Relaxed surfaces of HfN (Fm-3m)

Miller indices refer to the conventional cell with roughly a = 4.5 Å. A slab's termination, or an adsorbate's site, needn't be the most stable one. Unless it was free, the lattice is the bulk crystal's, which may come from another functional.

A (110) slab (12 Hf and 12 N atoms), relaxed in RPBE:
24
Lattice="4.5741 0 0 0 6.4688 0 0 0 24.7031" pbc="T T F"
N 2.287 0 7.579
Hf 0 0 7.733
N 0 1.571 9.083
Hf 2.287 1.566 9.138
N 0 4.898 9.083
Hf 2.287 4.903 9.138
Hf 0 3.234 10.595
N 2.287 0 10.724
Hf 0 0 10.806
N 2.287 3.234 10.769
Hf 2.287 1.633 12.352
N 0 1.684 12.352
N 0 4.785 12.352
Hf 2.287 4.836 12.352
Hf 0 0 13.897
N 2.287 3.234 13.934
N 2.287 0 13.979
Hf 0 3.234 14.108
N 0 1.571 15.62
Hf 2.287 1.566 15.566
N 0 4.898 15.62
Hf 2.287 4.903 15.566
Hf 0 0 16.97
N 2.287 0 17.124

A (110) slab with H added as an adsorbate (1 H, 24 Hf and 24 N atoms), relaxed in RPBE with the first 28 atoms held:
49
Lattice="4.5741 6.4688 0 -4.5741 6.4688 0 0 0 24.7031" pbc="T T F"
N -2.287 6.469 6.329
N 2.287 6.469 6.329
Hf 0 0 6.483
Hf 0 6.469 6.483
N 0 1.571 7.833
N 0 4.898 7.833
N 0 8.04 7.833
N 0 11.366 7.833
Hf -2.287 4.903 7.888
Hf 2.287 4.903 7.888
Hf -2.287 8.035 7.888
Hf 2.287 8.035 7.888
Hf 0 3.234 9.345
Hf 0 9.703 9.345
N -2.287 3.234 9.519
N 2.287 3.234 9.519
N -2.287 6.469 9.474
N 2.287 6.469 9.474
Hf 0 0 9.556
Hf 0 6.469 9.556
N 0 1.684 11.102
Hf -2.287 4.836 11.102
N 0 4.785 11.102
Hf 2.287 4.836 11.102
Hf -2.287 8.101 11.102
Hf 2.287 8.101 11.102
N 0 8.153 11.102
N 0 11.254 11.102
Hf 0 0 12.65
N -2.287 3.235 12.719
N 2.287 3.234 12.677
N 2.287 6.436 12.723
N -2.287 6.502 12.723
Hf 0 6.469 12.65
Hf 0.011 3.235 12.839
Hf -0.011 9.703 12.838
Hf -2.287 4.878 14.326
Hf 2.287 4.9 14.316
Hf -2.286 8.037 14.316
Hf 2.287 8.061 14.326
N 0 1.574 14.362
N 0.001 4.895 14.362
N 0.001 8.043 14.362
N 0.001 11.364 14.362
H -2.287 3.234 15.539
Hf 0 0.001 15.712
Hf 0.001 6.469 15.712
N -2.287 6.485 15.874
N 2.287 6.453 15.873

A (110) slab with N added as an adsorbate (24 Hf and 25 N atoms), relaxed in RPBE with the first 28 atoms held:
49
Lattice="4.5741 6.4688 0 -4.5741 6.4688 0 0 0 24.7031" pbc="T T F"
N -2.287 6.469 6.329
N 2.287 6.469 6.329
Hf 0 0 6.483
Hf 0 6.469 6.483
N 0 1.571 7.833
N 0 4.898 7.833
N 0 8.04 7.833
N 0 11.366 7.833
Hf -2.287 4.903 7.888
Hf 2.287 4.903 7.888
Hf -2.287 8.035 7.888
Hf 2.287 8.035 7.888
Hf 0 3.234 9.345
Hf 0 9.703 9.345
N -2.287 3.234 9.519
N 2.287 3.234 9.519
N -2.287 6.469 9.474
N 2.287 6.469 9.474
Hf 0 0 9.556
Hf 0 6.469 9.556
N 0 1.684 11.102
Hf -2.287 4.836 11.102
N 0 4.785 11.102
Hf 2.287 4.836 11.102
Hf -2.287 8.101 11.102
Hf 2.287 8.101 11.102
N 0 8.153 11.102
N 0 11.254 11.102
Hf 0 0 12.624
Hf 0 6.469 12.624
N -2.287 3.234 12.744
N 2.287 3.234 12.66
N 2.287 6.439 12.713
N -2.287 6.499 12.713
Hf 0.022 3.234 12.83
Hf -0.022 9.703 12.83
N 0.006 1.53 14.335
N 0.006 4.939 14.335
Hf 2.287 4.914 14.294
Hf -2.287 8.023 14.294
N -0.006 7.999 14.335
N -0.006 11.407 14.335
Hf -2.287 4.742 14.559
Hf 2.287 8.195 14.559
Hf 0 0 15.721
Hf 0 6.469 15.721
N -2.287 3.234 15.791
N 2.287 6.382 15.867
N -2.287 6.556 15.867
